Relaxed structures from a DFT study of these cases:
- a Si dangling bond (backed by two N and one O) with P in place of the Si near the interface of SiO2 on Si3N4
- a Si dangling bond (backed by two N and one O) near the interface of SiO2 on Si3N4

They can include metastable forms and reference structures, such as a clean host or a free molecule. Learned potentials proposed many of the starting structures, and made any amorphous part.

A periodic cell (H10N81O75PSi96, charge -2), relaxed in r2SCAN:
263
Lattice="11.3 0 0 0 11.3 0 0.0291 0.0511 25.4063" pbc="T T T"
P 9.413 2.951 0.071
Si 6.843 8.608 0.233
O 6.29 10.134 0.152
N 1.74 6.497 0.325
Si 3.216 9.742 0.3
O 8.98 5.952 0.432
O 10.252 10.688 0.417
N 10.688 7.942 0.461
O 10.986 3.326 0.742
O 4.988 5.913 0.75
N 4.151 8.359 0.828
N 1.65 9.316 0.829
Si 0.838 2.179 0.983
Si 6.083 4.761 1.071
N 3.78 11.164 1.059
Si 3.369 3.789 1.31
Si 5.525 10.949 1.281
N 8.453 2.865 1.448
Si 9.982 6.675 1.44
N 6.252 1.089 1.577
O 2.33 2.571 1.594
N 4.989 3.508 1.718
N 6.605 7.952 1.83
Si 1.518 6.175 1.959
Si 10.347 11.152 2.008
N 11.197 5.613 2.053
N 0.314 1.096 2.196
Si 7.824 1.419 2.186
N 2.693 4.987 2.328
N 7.086 5.237 2.427
Si 5.022 8.444 2.371
Si 1.285 9.239 2.534
N 8.843 0.222 2.579
Si 5.517 2.179 2.69
Si 8.022 3.829 2.797
N 5.185 10.083 2.796
Si 3.743 11.062 2.848
Si 7.366 6.887 2.939
N 9.109 7.117 2.944
N 11.014 9.802 2.865
N 1.509 7.594 3.069
H 10.3 9.12 3.091
N 7.027 2.548 3.44
Si 10.942 4.683 3.459
H 3.549 7.005 3.483
N 2.348 10.262 3.463
N 4.259 1.302 3.604
N 9.467 3.926 3.745
N 4.383 7.525 3.698
H 9.639 1.213 3.847
Si 0.571 1.792 3.818
N 0.839 3.508 3.772
Si 2.35 4.294 3.844
N 10.377 1.415 4.557
Si 9.621 6.737 4.57
N 6.796 7.346 4.592
N 2.4 5.718 4.74
N 11.144 6.063 4.683
Si 1.321 6.97 4.71
N 1.878 1.199 4.873
N 3.394 3.557 4.992
Si 1.842 10.771 5.048
Si 3.465 1.89 5.06
H 7.391 2.474 5.184
N 8.446 5.557 5.213
Si 5.214 7.221 5.156
Si 9.031 3.995 5.441
N 0.305 10.415 5.688
Si 10.262 0.341 5.801
Si 7.751 6.847 5.948
N 9.216 7.809 5.88
N 8.021 2.727 5.972
Si 3.278 5.007 5.955
N 4.832 5.688 6.047
N 1.83 7.732 6.223
N 3.041 10.177 6.201
H 10.898 4.919 6.332
N 8.905 10.704 6.308
H 5.535 10.711 6.391
N 10.213 4.228 6.628
N 5.037 8.303 6.561
N 4.131 1.558 6.666
Si 3.324 8.56 6.783
Si 9.261 9.104 6.915
Si 4.255 11.156 6.93
N 10.725 0.856 7.346
N 2.248 5.184 7.382
Si 5.761 5.288 7.445
N 6.965 6.578 7.434
Si 0.348 10.643 7.379
Si 7.445 2.507 7.547
N 6.035 3.559 7.673
Si 1.808 6.813 7.734
N 7.662 9.19 7.783
Si 7.961 10.918 7.758
N 6.775 0.883 7.928
Si 6.293 8.162 7.857
N 10.741 9.303 7.982
Si 4.648 2.555 8.067
N 1.621 0.205 8.168
Si 10.246 3.788 8.231
N 0.579 3.152 8.319
N 3.144 7.711 8.328
Si 0.522 1.489 8.433
N 8.904 2.728 8.529
Si 1.944 4.073 8.636
N 4.207 10.846 8.675
N 3.251 3.097 8.889
N 4.868 5.553 8.867
N 0.577 6.966 8.965
Si 5.645 0.375 9.227
N 8.849 11.191 9.214
Si 0.231 8.618 9.314
Si 4.267 7.032 9.443
Si 2.599 10.964 9.435
N 5.584 8.166 9.482
Si 9.388 1.482 9.614
N 10.216 4.858 9.584
H 5.24 4.993 9.626
N 5.08 1.86 9.706
N 1.698 9.549 9.892
N 11.076 1.264 10.003
H 9.331 4.915 10.064
N 1.697 4.832 10.183
Si 0.236 5.742 10.206
N 6.434 10.669 10.328
Si 3.561 2.3 10.412
N 2.416 0.99 10.688
Si 8.024 11.195 10.694
N 10.905 8.696 10.916
Si 5.843 9.151 10.855
N 8.429 1.59 11.028
N 3.85 6.5 11.049
H 8.791 7.067 11.065
Si 0.656 0.85 11.387
Si 2.92 5.022 11.359
Si 1.181 9.209 11.484
N 3.691 3.485 11.709
Si 9.977 7.55 11.785
N 11.155 6.249 11.853
O 7.018 8.735 11.944
N 4.45 9.182 11.945
N 8.689 10.74 12.243
Si 3.762 7.634 12.334
N 0.967 10.669 12.307
N 2.031 8.001 12.425
Si 9.084 1.145 12.521
N 10.779 1.563 12.628
O 2.224 5.401 12.797
O 5.664 4.741 12.907
Si 1.144 6.601 12.946
Si 7.428 9.922 13.019
N 6.084 11.05 13.075
Si 4.584 3.536 13.224
N 9.633 8.174 13.346
Si 4.602 10.239 13.352
H 10.188 9.005 13.525
O 5.47 2.246 13.583
O 3.264 11.137 13.588
O 8.077 1.585 13.749
N 4.68 7.034 13.759
Si 1.701 10.727 13.838
Si 6.047 5.957 13.907
O 7.492 6.755 13.905
Si 6.526 1.123 13.999
Si 0.151 1.857 14.141
O 1.338 2.943 14.069
O 0.83 6.86 14.531
O 3.675 3.734 14.6
Si 8.441 7.946 14.55
O 0.864 0.499 14.683
O 1.554 9.391 14.703
N 7.576 9.433 14.674
N 4.848 9.516 14.928
O 10.38 2.309 15.242
Si 2.313 3.229 15.347
O 6.247 5.136 15.306
Si 4.534 7.88 15.261
O 6.376 0.509 15.514
Si 1.546 7.983 15.477
Si 6.285 10.162 15.667
O 3.064 7.568 15.839
O 9.147 7.762 15.991
O 2.476 1.837 16.222
O 1.528 4.318 16.298
O 5.648 7.347 16.344
Si 6.371 5.921 16.714
Si 10.317 2.026 16.832
O 10.527 5.75 16.793
O 0.844 8.205 16.904
O 8.807 1.581 17.107
Si 9.35 6.76 17.249
O 0.137 0.96 17.278
Si 0.296 4.659 17.335
O 7.865 6.074 17.334
O 6.164 9.89 17.269
Si 1.746 0.87 17.371
O 2.004 10.543 17.473
O 10.68 3.366 17.631
O 5.53 5.042 17.731
Si 1.274 9.217 18.12
O 4.752 2.723 18.416
Si 8.03 1.72 18.515
O 6.88 0.64 18.636
O 7.343 3.187 18.615
O 2.333 1.534 18.727
O 0.886 5.155 18.731
O 9.755 7.447 18.672
Si 5.886 10.7 18.662
O 4.43 0.093 18.824
Si 5.866 3.851 18.763
O 11.157 9.649 18.779
Si 3.887 1.584 19.183
O 2.198 8.378 19.177
O 9.128 1.331 19.617
Si 10.046 8.779 19.594
O 8.608 9.477 19.783
O 6.108 9.774 19.972
O 5.808 4.588 20.183
O 3.917 6.521 20.218
Si 0.887 4.938 20.343
Si 2.589 7.436 20.475
O 2.004 3.802 20.626
O 3.98 2.037 20.726
O 10.747 4.436 20.901
O 1.38 6.409 20.865
Si 7.447 9.737 20.913
Si 4.918 5.577 21.116
O 10.655 8.696 21.104
Si 9.035 0.928 21.192
Si 3.202 3.21 21.542
O 7.742 11.253 21.483
O 10.316 11.324 21.56
O 2.931 8.418 21.719
O 9 2.401 21.852
O 4.083 4.493 21.991
O 5.867 6.498 21.992
O 7.376 8.603 22.056
Si 10.108 3.571 22.178
Si 10.9 9.944 22.166
O 1.188 10.246 22.323
O 0.051 2.698 22.717
O 2.669 2.47 22.846
Si 6.885 7.295 22.983
Si 2.225 9.176 22.959
O 9.468 4.587 23.197
O 8.044 6.362 23.518
Si 1.342 2.952 23.624
O 10.203 9.544 23.551
O 1.418 4.64 23.675
O 1.263 8.145 23.765
O 3.629 6.549 23.991
O 3.251 9.806 24.047
N 6.04 7.819 24.378
Si 8.529 5.044 24.555
Si 2.478 5.516 24.563
O 1.273 1.899 24.85
O 6.951 4.599 25.091
Si 4.667 7.167 25.127
Si 9.895 9.338 25.134
O 3.279 4.248 25.174
O 8.391 8.839 25.234
Si 1.027 8.026 25.365

A periodic cell (H10N81O75PSi96), relaxed in r2SCAN:
263
Lattice="11.3 0 0 0 11.3 0 0.0291 0.0511 25.4063" pbc="T T T"
O 6.306 10.15 0.132
Si 6.869 8.629 0.236
N 1.801 6.489 0.343
Si 3.212 9.744 0.303
O 10.508 10.587 0.313
O 9.012 5.891 0.358
N 10.718 7.869 0.42
P 9.61 2.232 0.532
O 4.987 5.937 0.78
N 4.186 8.38 0.811
N 1.674 9.28 0.873
Si 1.096 2.053 1.086
O 10.975 2.956 1.08
Si 6.112 4.813 1.071
N 3.779 11.161 1.079
N 8.371 3.069 1.274
Si 3.465 3.839 1.308
Si 5.512 10.925 1.272
Si 10.016 6.617 1.399
N 6.271 1.054 1.599
O 2.528 2.557 1.651
N 5.078 3.522 1.704
N 9.256 0.851 1.829
N 6.628 7.966 1.823
Si 10.621 11.124 1.874
N 11.217 5.516 1.994
Si 1.536 6.146 1.963
Si 7.787 1.591 2.064
N 0.675 0.881 2.222
N 2.725 4.973 2.334
N 7.127 5.276 2.404
Si 5.034 8.427 2.37
Si 1.308 9.2 2.572
Si 5.522 2.172 2.705
Si 8.068 3.895 2.782
N 5.211 10.069 2.792
Si 7.4 6.923 2.941
N 9.155 7.105 2.891
H 10.274 9.051 2.941
N 10.984 9.771 2.851
Si 3.76 11.032 2.876
N 1.485 7.551 3.077
N 7.085 2.567 3.378
Si 10.992 4.613 3.442
H 3.612 6.916 3.471
N 2.39 10.19 3.506
N 4.309 1.281 3.621
N 0.892 3.426 3.739
N 9.505 3.847 3.73
N 4.408 7.496 3.686
Si 0.71 1.695 3.836
Si 2.395 4.248 3.849
H 9.717 1.829 4.062
N 10.468 1.286 4.457
Si 9.663 6.716 4.531
N 11.168 5.994 4.635
N 6.829 7.37 4.574
N 2.424 5.673 4.735
Si 1.347 6.921 4.725
N 1.964 1.141 4.907
N 3.443 3.526 4.993
Si 3.531 1.863 5.104
N 8.446 5.547 5.112
Si 1.899 10.713 5.095
H 7.408 2.459 5.205
Si 5.246 7.207 5.156
Si 9.037 4.01 5.448
N 0.333 10.401 5.669
Si 10.285 0.301 5.78
N 9.27 7.774 5.845
Si 7.791 6.837 5.92
N 8.066 2.701 5.954
Si 3.314 4.987 5.964
N 4.874 5.663 6.023
N 1.853 7.699 6.216
N 3.08 10.137 6.234
N 8.922 10.674 6.274
H 10.868 4.977 6.359
H 5.561 10.672 6.407
N 10.185 4.283 6.645
N 5.071 8.271 6.556
N 4.183 1.529 6.682
Si 3.359 8.518 6.798
Si 9.299 9.075 6.896
Si 4.291 11.125 6.964
N 10.743 0.844 7.312
N 2.283 5.164 7.376
Si 5.8 5.265 7.434
N 7.013 6.547 7.399
Si 0.367 10.631 7.376
Si 7.475 2.48 7.548
N 6.07 3.536 7.649
Si 1.829 6.789 7.744
N 7.703 9.154 7.752
Si 7.989 10.89 7.753
N 6.804 0.861 7.918
Si 6.335 8.129 7.858
N 10.766 9.28 7.952
N 1.64 0.199 8.149
Si 4.68 2.544 8.088
Si 10.26 3.786 8.24
N 0.594 3.149 8.272
N 3.171 7.684 8.327
Si 0.538 1.485 8.412
N 8.933 2.706 8.505
Si 1.962 4.056 8.635
N 4.226 10.835 8.694
N 3.272 3.082 8.885
N 4.91 5.536 8.853
N 0.586 6.946 8.948
Si 5.671 0.364 9.238
N 8.886 11.163 9.195
Si 0.241 8.601 9.306
Si 4.301 7.009 9.446
Si 2.604 10.958 9.438
N 5.622 8.14 9.47
Si 9.41 1.463 9.598
N 10.224 4.848 9.588
H 5.279 4.975 9.613
N 5.106 1.854 9.712
N 1.699 9.54 9.875
N 11.095 1.266 9.976
H 9.365 4.837 10.118
N 1.708 4.821 10.171
Si 0.246 5.732 10.209
N 6.474 10.642 10.302
Si 3.576 2.29 10.423
N 2.423 0.984 10.675
Si 8.059 11.174 10.684
Si 5.867 9.136 10.848
N 10.902 8.684 10.896
N 8.441 1.577 10.993
N 3.862 6.491 11.039
H 8.793 7.047 11.049
Si 0.656 0.859 11.38
Si 2.926 5.016 11.357
Si 1.174 9.21 11.473
N 3.677 3.474 11.716
N 11.163 6.247 11.844
Si 9.972 7.54 11.775
O 7.04 8.738 11.938
N 4.463 9.18 11.913
N 8.708 10.75 12.241
Si 3.763 7.64 12.32
N 0.949 10.674 12.285
N 2.033 8.008 12.407
Si 9.085 1.165 12.504
N 10.786 1.595 12.604
O 2.23 5.408 12.787
O 5.62 4.744 12.929
Si 1.148 6.607 12.941
Si 7.435 9.938 13.01
N 6.088 11.067 13.04
Si 4.541 3.541 13.257
N 9.62 8.164 13.331
Si 4.607 10.252 13.319
H 10.189 8.983 13.525
O 3.261 11.139 13.533
O 5.422 2.248 13.601
O 8.052 1.627 13.696
N 4.659 7.054 13.755
Si 1.699 10.748 13.812
Si 6.016 5.966 13.916
O 7.466 6.754 13.902
Si 6.513 1.144 13.97
Si 0.124 1.893 14.138
O 1.226 3.067 14.169
O 0.832 6.873 14.522
Si 8.42 7.947 14.532
O 0.904 0.56 14.64
O 3.619 3.751 14.622
O 1.524 9.421 14.686
N 7.569 9.444 14.66
N 4.843 9.548 14.901
O 10.281 2.227 15.211
Si 4.517 7.918 15.248
O 6.198 5.161 15.326
Si 2.261 3.288 15.412
O 6.387 0.53 15.484
Si 1.53 8.013 15.464
Si 6.28 10.189 15.641
O 3.05 7.618 15.839
O 9.123 7.772 15.974
O 2.435 1.871 16.241
O 5.638 7.403 16.332
O 1.526 4.358 16.442
Si 6.334 5.971 16.717
Si 10.249 2.007 16.806
O 10.502 5.782 16.823
O 0.813 8.232 16.886
O 8.749 1.568 17.142
Si 9.308 6.787 17.24
O 0.085 0.962 17.26
O 7.828 6.099 17.338
O 6.144 9.953 17.251
Si 1.692 0.896 17.366
Si 0.221 4.667 17.403
O 1.971 10.573 17.475
O 10.597 3.364 17.581
O 5.471 5.134 17.756
Si 1.214 9.255 18.095
O 4.677 2.795 18.389
Si 7.973 1.788 18.534
O 7.276 3.252 18.593
Si 5.827 10.772 18.621
O 6.833 0.702 18.692
O 2.253 1.576 18.732
Si 5.8 3.911 18.744
O 9.68 7.502 18.662
O 11.088 9.711 18.725
O 4.372 0.165 18.771
O 0.627 5.125 18.886
Si 3.816 1.646 19.143
O 2.089 8.405 19.193
Si 9.982 8.847 19.54
O 9.059 1.48 19.684
O 8.559 9.572 19.764
O 6.029 9.839 19.937
O 5.732 4.615 20.191
O 3.827 6.559 20.208
Si 0.731 4.985 20.492
Si 2.5 7.475 20.479
O 3.902 2.107 20.689
O 1.823 3.814 20.737
O 1.307 6.45 20.939
Si 7.371 9.842 20.851
O 10.613 8.751 21.045
Si 4.827 5.611 21.088
Si 8.965 0.993 21.225
O 10.627 4.564 21.251
Si 3.116 3.244 21.526
O 7.663 11.327 21.482
O 10.239 0.071 21.599
O 2.884 8.464 21.716
O 8.933 2.42 21.996
O 3.978 4.546 21.977
O 5.784 6.538 21.979
O 7.273 8.712 22.008
Si 10.838 9.967 22.128
Si 10.014 3.561 22.42
O 1.117 10.274 22.362
O 2.639 2.474 22.844
O 11.266 2.695 22.934
Si 6.804 7.408 22.873
Si 2.186 9.215 22.957
O 8.085 6.496 23.281
O 10.123 9.463 23.484
Si 1.358 2.968 23.665
O 9.317 4.336 23.663
O 1.413 4.648 23.74
O 1.272 8.154 23.784
O 3.665 6.56 23.99
O 3.219 9.837 24.056
Si 8.328 5.363 24.428
N 6.101 7.795 24.387
Si 2.523 5.521 24.564
O 1.376 1.948 24.921
O 6.92 4.759 25.017
Si 4.69 7.182 25.123
Si 9.957 9.272 25.076
O 3.336 4.251 25.167
O 8.441 8.879 25.343
Si 1.073 8.003 25.378

A periodic cell (H10N81O75PSi96), relaxed in r2SCAN:
263
Lattice="11.3 0 0 0 11.3 0 0.0291 0.0511 25.4063" pbc="T T T"
O 6.32 10.134 0.108
Si 6.866 8.608 0.218
P 9.676 2.474 0.341
N 1.786 6.491 0.319
Si 3.221 9.745 0.28
O 9.03 5.886 0.36
N 10.713 7.899 0.423
O 10.351 10.644 0.394
O 4.984 5.929 0.753
N 4.187 8.376 0.798
N 1.672 9.297 0.837
O 11.041 3.103 0.853
N 3.79 11.162 1.048
Si 1.073 2.021 1.053
Si 6.087 4.807 1.083
Si 5.531 10.938 1.234
N 8.516 2.957 1.308
Si 3.438 3.812 1.303
Si 10.021 6.644 1.407
N 6.266 1.091 1.512
O 2.493 2.526 1.639
N 5.055 3.527 1.7
N 6.631 7.94 1.805
Si 1.547 6.155 1.948
N 11.223 5.546 1.994
Si 10.453 11.092 1.993
Si 7.816 1.422 2.116
N 0.467 0.984 2.227
N 2.717 4.965 2.313
N 8.949 0.324 2.41
N 7.148 5.24 2.381
Si 5.051 8.439 2.357
Si 1.334 9.207 2.547
Si 5.54 2.171 2.658
Si 8.086 3.859 2.786
N 5.236 10.084 2.757
Si 3.785 11.045 2.85
Si 7.404 6.902 2.932
N 9.151 7.099 2.894
N 11.042 9.745 2.869
N 1.533 7.556 3.057
H 10.333 9.051 3.076
N 7.101 2.547 3.327
Si 10.997 4.654 3.447
H 3.555 7.043 3.481
N 2.401 10.228 3.468
N 4.325 1.292 3.594
N 0.892 3.468 3.734
N 9.52 3.874 3.708
N 4.42 7.519 3.677
H 9.696 1.285 3.836
Si 2.4 4.269 3.841
Si 0.652 1.752 3.858
N 10.436 1.386 4.542
Si 9.661 6.72 4.539
N 11.179 6.029 4.633
N 6.83 7.335 4.561
N 2.439 5.692 4.725
Si 1.361 6.941 4.714
N 1.952 1.169 4.874
N 3.446 3.538 4.978
Si 3.531 1.875 5.077
N 8.469 5.534 5.129
Si 5.247 7.208 5.148
Si 1.896 10.737 5.067
H 7.403 2.447 5.196
Si 9.058 3.98 5.428
N 0.347 10.4 5.672
Si 10.296 0.311 5.796
N 9.257 7.78 5.844
N 8.047 2.712 5.947
Si 7.791 6.821 5.919
Si 3.317 4.994 5.957
N 4.875 5.669 6.022
N 1.864 7.712 6.206
N 3.088 10.153 6.201
H 10.9 4.942 6.336
N 8.933 10.679 6.279
H 5.569 10.686 6.393
N 5.078 8.28 6.545
N 10.218 4.246 6.617
N 4.181 1.54 6.663
Si 3.365 8.536 6.784
Si 9.299 9.08 6.896
Si 4.295 11.136 6.944
N 10.759 0.84 7.324
N 2.283 5.171 7.366
Si 5.798 5.268 7.435
N 7.01 6.55 7.4
Si 0.382 10.626 7.374
Si 7.475 2.486 7.541
N 6.069 3.542 7.654
Si 1.836 6.799 7.734
Si 7.994 10.896 7.749
N 7.704 9.161 7.753
N 6.807 0.866 7.914
Si 6.338 8.136 7.852
N 10.771 9.28 7.951
N 1.655 0.196 8.148
Si 4.681 2.547 8.079
Si 10.272 3.779 8.222
N 0.606 3.144 8.275
N 3.177 7.696 8.316
Si 0.554 1.481 8.418
N 8.939 2.707 8.494
Si 1.969 4.062 8.628
N 4.233 10.836 8.677
N 3.278 3.087 8.881
N 4.904 5.543 8.85
N 0.597 6.951 8.944
Si 5.675 0.366 9.228
N 8.888 11.168 9.193
Si 0.248 8.604 9.304
Si 4.301 7.019 9.44
Si 2.617 10.956 9.435
N 5.624 8.147 9.466
Si 9.416 1.466 9.591
N 10.233 4.85 9.565
H 5.27 4.98 9.611
N 5.107 1.853 9.704
N 1.708 9.541 9.876
N 11.101 1.265 9.978
H 9.361 4.864 10.074
N 1.714 4.825 10.165
Si 0.251 5.734 10.197
N 6.475 10.649 10.302
Si 3.581 2.292 10.417
N 2.431 0.985 10.673
Si 8.061 11.181 10.68
Si 5.871 9.14 10.845
N 10.907 8.687 10.895
N 8.447 1.584 10.988
N 3.863 6.497 11.036
H 8.796 7.052 11.043
Si 0.662 0.86 11.379
Si 2.931 5.02 11.352
Si 1.179 9.212 11.472
N 3.68 3.476 11.713
N 11.167 6.247 11.835
Si 9.976 7.541 11.769
O 7.043 8.742 11.937
N 4.468 9.182 11.915
N 8.709 10.757 12.238
Si 3.765 7.643 12.319
N 0.953 10.676 12.286
N 2.036 8.01 12.41
Si 9.087 1.172 12.499
N 10.789 1.597 12.605
O 2.233 5.408 12.782
O 5.617 4.744 12.935
Si 1.15 6.606 12.935
Si 7.439 9.941 13.007
N 6.09 11.069 13.042
Si 4.537 3.542 13.258
N 9.625 8.162 13.329
Si 4.611 10.252 13.32
H 10.193 8.982 13.523
O 3.263 11.135 13.539
O 5.418 2.249 13.607
O 8.051 1.635 13.69
N 4.66 7.056 13.757
Si 1.701 10.748 13.811
Si 6.017 5.968 13.917
O 7.467 6.756 13.902
Si 6.515 1.148 13.97
Si 0.121 1.891 14.14
O 1.213 3.074 14.184
O 0.833 6.869 14.518
Si 8.424 7.947 14.529
O 0.91 0.562 14.64
O 3.612 3.751 14.625
O 1.516 9.422 14.687
N 7.576 9.446 14.658
N 4.849 9.551 14.905
O 10.272 2.207 15.212
Si 4.517 7.922 15.249
O 6.202 5.166 15.329
Si 2.257 3.288 15.419
O 6.394 0.532 15.485
Si 1.526 8.011 15.459
Si 6.289 10.19 15.64
O 3.047 7.624 15.838
O 9.124 7.767 15.975
O 2.436 1.867 16.244
O 5.632 7.405 16.34
O 1.523 4.351 16.461
Si 6.332 5.975 16.72
Si 10.246 1.99 16.806
O 10.497 5.777 16.835
O 0.806 8.227 16.882
O 8.752 1.537 17.154
Si 9.306 6.788 17.246
O 0.086 0.952 17.264
O 7.823 6.107 17.35
O 6.162 9.954 17.252
Si 1.694 0.886 17.363
Si 0.21 4.655 17.41
O 1.973 10.562 17.474
O 10.583 3.352 17.577
O 5.466 5.131 17.754
Si 1.216 9.244 18.093
O 4.678 2.78 18.372
Si 7.972 1.783 18.538
O 7.275 3.247 18.573
Si 5.835 10.762 18.625
O 6.833 0.698 18.718
O 2.256 1.561 18.731
Si 5.797 3.9 18.73
O 9.683 7.5 18.671
O 11.1 9.703 18.742
O 4.377 0.15 18.767
O 0.599 5.101 18.904
Si 3.821 1.632 19.131
O 2.09 8.383 19.184
Si 9.988 8.844 19.552
O 9.05 1.5 19.703
O 8.565 9.575 19.761
O 6.035 9.828 19.943
O 5.728 4.589 20.185
O 3.82 6.53 20.193
Si 0.727 4.97 20.506
Si 2.501 7.456 20.47
O 3.908 2.1 20.677
O 1.811 3.793 20.747
O 1.306 6.436 20.942
Si 7.38 9.826 20.854
Si 4.823 5.59 21.075
O 10.599 8.755 21.068
Si 8.965 0.986 21.234
O 10.628 4.554 21.292
Si 3.117 3.227 21.519
O 7.675 11.309 21.497
O 10.254 0.083 21.593
O 2.895 8.444 21.702
O 8.93 2.408 22.028
O 3.974 4.53 21.972
O 5.781 6.523 21.958
O 7.293 8.681 22.001
Si 10.855 9.982 22.136
O 1.142 10.275 22.331
Si 10.024 3.538 22.442
O 2.649 2.443 22.833
Si 6.801 7.382 22.861
Si 2.197 9.206 22.937
O 11.261 2.66 22.971
O 8.066 6.43 23.265
O 10.171 9.533 23.523
Si 1.378 2.923 23.671
O 9.337 4.283 23.738
O 1.41 4.607 23.738
O 1.268 8.153 23.761
O 3.655 6.539 23.977
O 3.236 9.822 24.031
N 6.093 7.771 24.368
Si 8.325 5.353 24.451
Si 2.51 5.505 24.557
O 1.399 1.855 24.899
O 6.954 4.689 25.063
Si 4.676 7.177 25.107
Si 9.931 9.308 25.104
O 3.318 4.23 25.161
O 8.427 8.808 25.256
Si 1.063 8.014 25.356
